Relaxed structures: Fm-3m CaO(100) on Pa-3 FeS2(100)

5 cells of CaO(100) on 2 of FeS2(100), with [031] along [011]; the film is strained by +0.6% and +0.6% in the plane and +0.0% along its normal. The learned potential PET-MAD placed the film on the substrate, for up to three pairs of terminations. DFT then relaxed up to 6 Å on each side of the interface, with the rest of the substrate held and the rest of the film rigid, and the same atoms of each slab alone.

The interface (40 Ca, 36 Fe, 40 O and 72 S atoms), relaxed in r2SCAN+rVV10:
188
Lattice="5.3892 5.3892 0 -5.3892 5.3892 0 0 0 56" pbc="T T F"
S -0.646 2.061 6.905
S -2.053 4.755 6.909
S 3.337 4.755 6.909
S -0.646 7.45 6.905
Fe -0.049 0.066 7.625
Fe -2.644 2.758 7.626
Fe 2.745 2.758 7.626
Fe -0.049 5.455 7.625
S 0.63 3.357 8.043
S -3.325 6.05 8.045
S 2.064 6.05 8.045
S 0.63 8.746 8.043
S -0.619 0.629 9.577
S -2.073 3.322 9.577
S 3.316 3.322 9.577
S -0.619 6.018 9.577
Fe -0.005 2.689 10.188
Fe -2.685 5.382 10.189
Fe 2.704 5.382 10.189
Fe -0.005 8.078 10.188
S 0.629 4.759 10.805
S -3.321 7.453 10.804
S 2.068 7.453 10.804
S 0.629 10.148 10.805
S -0.619 2.075 12.248
S -2.075 4.77 12.248
S 3.314 4.77 12.248
S -0.619 7.465 12.248
Fe 0 0 12.868
Fe -2.695 2.695 12.868
Fe 2.695 2.695 12.868
Fe 0 5.389 12.868
S 0.619 3.314 13.487
S -3.314 6.008 13.487
S 2.075 6.008 13.487
S 0.619 8.703 13.487
S -0.619 0.619 14.943
S -2.075 3.314 14.943
S 3.314 3.314 14.943
S -0.619 6.008 14.943
Fe 0 2.695 15.562
Fe -2.695 5.389 15.562
Fe 2.695 5.389 15.562
Fe 0 8.084 15.562
S 2.075 2.075 16.181
S -4.77 4.77 16.181
S 0.619 4.77 16.181
S 2.076 7.465 16.181
S -0.619 2.075 17.638
S -2.075 4.77 17.638
S 3.314 4.77 17.638
S -0.619 7.465 17.638
Fe 0 0 18.257
Fe -2.695 2.695 18.257
Fe 2.695 2.695 18.257
Fe 0 5.389 18.257
S 0.619 3.314 18.876
S -3.314 6.008 18.876
S 2.075 6.008 18.876
S 0.619 8.703 18.876
S -0.619 0.619 20.332
S -2.075 3.314 20.332
S 3.314 3.314 20.332
S -0.619 6.008 20.332
Fe 0 2.695 20.951
Fe -2.695 5.389 20.951
Fe 2.695 5.389 20.951
Fe 0 8.084 20.951
S 2.075 2.075 21.57
S -4.77 4.77 21.57
S 0.619 4.77 21.57
S 2.076 7.465 21.57
S -0.619 2.075 23.027
S -2.075 4.77 23.027
S 3.314 4.77 23.027
S -0.619 7.465 23.027
Fe 0 0 23.646
Fe -2.695 2.695 23.646
Fe 2.695 2.695 23.646
Fe 0 5.389 23.646
S 0.619 3.314 24.265
S -3.314 6.008 24.265
S 2.075 6.008 24.265
S 0.619 8.703 24.265
S -0.624 0.625 25.712
S -2.069 3.319 25.714
S -0.623 6.012 25.714
S -2.07 8.707 25.712
Fe 0.003 2.696 26.342
Fe -2.696 5.389 26.34
Fe 2.697 5.389 26.339
Fe 0 8.082 26.337
S -3.321 7.456 26.95
S 0.624 10.152 26.947
S 0.626 4.765 26.954
S 2.077 7.461 26.953
S -0.625 2.045 28.475
S -2.064 4.738 28.477
S 3.331 4.735 28.463
S -0.635 7.429 28.466
Fe -5.339 5.339 28.925
Fe 0.034 5.335 28.937
Fe -2.726 8.037 28.925
Fe 2.652 8.024 28.941
S 0.641 3.361 29.636
S 2.048 6.049 29.615
S -3.353 6.06 29.614
S 0.676 8.746 29.59
O 0.341 1.258 32.434
Ca -0.686 3.46 32.396
Ca -3.945 4.541 32.38
O -1.727 5.61 32.449
Ca 3.566 5.603 32.395
Ca 0.369 6.711 32.412
Ca -2.877 7.753 32.429
O 2.544 7.81 32.417
O 1.449 4.524 32.5
O -0.775 8.841 32.469
Ca 0.357 1.293 34.768
O -0.71 3.45 34.771
O -3.943 4.536 34.751
Ca 1.443 4.535 34.781
Ca -1.782 5.607 34.768
O 3.594 5.621 34.767
O 0.374 6.704 34.759
O -2.874 7.752 34.767
Ca 2.529 7.777 34.764
Ca -0.717 8.852 34.77
O 0.366 1.301 37.15
Ca -0.712 3.457 37.15
Ca -3.945 4.535 37.15
O 1.444 4.535 37.15
O -1.789 5.613 37.15
Ca 3.6 5.613 37.15
Ca 0.366 6.691 37.15
Ca -2.867 7.768 37.15
O 2.522 7.768 37.15
O -0.712 8.846 37.15
Ca 0.366 1.301 39.547
O -0.712 3.457 39.547
O -3.945 4.535 39.547
Ca 1.444 4.535 39.547
Ca -1.789 5.613 39.547
O 3.6 5.613 39.547
O 0.366 6.691 39.547
O -2.867 7.768 39.547
Ca 2.522 7.768 39.547
Ca -0.712 8.846 39.547
O 0.366 1.301 41.943
Ca -0.712 3.457 41.943
Ca -3.945 4.535 41.943
O 1.444 4.535 41.943
O -1.789 5.613 41.943
Ca 3.6 5.613 41.943
Ca 0.366 6.691 41.943
Ca -2.867 7.768 41.943
O 2.522 7.768 41.943
O -0.712 8.846 41.943
Ca 0.366 1.301 44.339
O -0.712 3.457 44.339
O -3.945 4.535 44.339
Ca 1.444 4.535 44.339
Ca -1.789 5.613 44.339
O 3.6 5.613 44.339
O 0.366 6.691 44.339
O -2.867 7.768 44.339
Ca 2.522 7.768 44.339
Ca -0.712 8.846 44.339
O 0.365 1.302 46.715
Ca -0.711 3.458 46.724
Ca -3.945 4.536 46.724
O 1.442 4.535 46.715
O -1.791 5.613 46.715
Ca 3.6 5.614 46.724
Ca 0.367 6.691 46.724
Ca -2.867 7.769 46.724
O 2.52 7.769 46.715
O -0.713 8.847 46.715
Ca 0.366 1.301 49.082
O -0.712 3.455 49.052
O -3.946 4.533 49.052
Ca 1.444 4.534 49.082
Ca -1.79 5.612 49.082
O 3.599 5.611 49.052
O 0.365 6.689 49.052
O -2.868 7.767 49.052
Ca 2.521 7.768 49.082
Ca -0.712 8.846 49.082

The strained slab of Fm-3m CaO(100) alone (40 Ca and 40 O atoms), relaxed in r2SCAN+rVV10:
80
Lattice="5.3892 5.3892 0 -5.3892 5.3892 0 0 0 30.24" pbc="T T F"
O 0.371 1.31 6.813
Ca -0.706 3.466 6.793
Ca -3.94 4.544 6.793
O 1.449 4.543 6.813
O -1.784 5.621 6.813
Ca 3.605 5.622 6.793
Ca 0.371 6.699 6.793
Ca -2.862 7.777 6.793
O 2.527 7.777 6.813
O -0.706 8.855 6.813
Ca 0.372 1.31 9.145
O -0.706 3.466 9.135
O -3.94 4.544 9.135
Ca 1.449 4.544 9.145
Ca -1.784 5.622 9.145
O 3.605 5.622 9.135
O 0.371 6.699 9.135
O -2.862 7.777 9.135
Ca 2.527 7.777 9.145
Ca -0.706 8.855 9.145
O 0.372 1.31 11.526
Ca -0.706 3.466 11.526
Ca -3.94 4.544 11.526
O 1.45 4.544 11.526
O -1.784 5.622 11.526
Ca 3.605 5.622 11.526
Ca 0.372 6.699 11.526
Ca -2.862 7.777 11.526
O 2.527 7.777 11.526
O -0.706 8.855 11.526
Ca 0.372 1.31 13.922
O -0.706 3.466 13.922
O -3.94 4.544 13.922
Ca 1.45 4.544 13.922
Ca -1.784 5.622 13.922
O 3.605 5.622 13.922
O 0.372 6.699 13.922
O -2.862 7.777 13.922
Ca 2.527 7.777 13.922
Ca -0.706 8.855 13.922
O 0.372 1.31 16.319
Ca -0.706 3.466 16.319
Ca -3.94 4.544 16.319
O 1.45 4.544 16.319
O -1.784 5.622 16.319
Ca 3.605 5.622 16.319
Ca 0.372 6.699 16.319
Ca -2.862 7.777 16.319
O 2.527 7.777 16.319
O -0.706 8.855 16.319
Ca 0.372 1.31 18.715
O -0.706 3.466 18.715
O -3.94 4.544 18.715
Ca 1.45 4.544 18.715
Ca -1.784 5.622 18.715
O 3.605 5.622 18.715
O 0.372 6.699 18.715
O -2.862 7.777 18.715
Ca 2.527 7.777 18.715
Ca -0.706 8.855 18.715
O 0.37 1.311 21.091
Ca -0.706 3.467 21.1
Ca -3.939 4.545 21.1
O 1.448 4.544 21.091
O -1.786 5.622 21.091
Ca 3.606 5.623 21.1
Ca 0.372 6.7 21.1
Ca -2.861 7.778 21.1
O 2.526 7.778 21.091
O -0.708 8.856 21.091
O -0.707 3.464 23.428
O -3.94 4.542 23.428
O 3.604 5.62 23.428
O 0.371 6.698 23.428
O -2.863 7.776 23.428
Ca 0.371 1.31 23.458
Ca 1.449 4.543 23.458
Ca -1.784 5.621 23.458
Ca 2.527 7.777 23.458
Ca -0.707 8.855 23.458
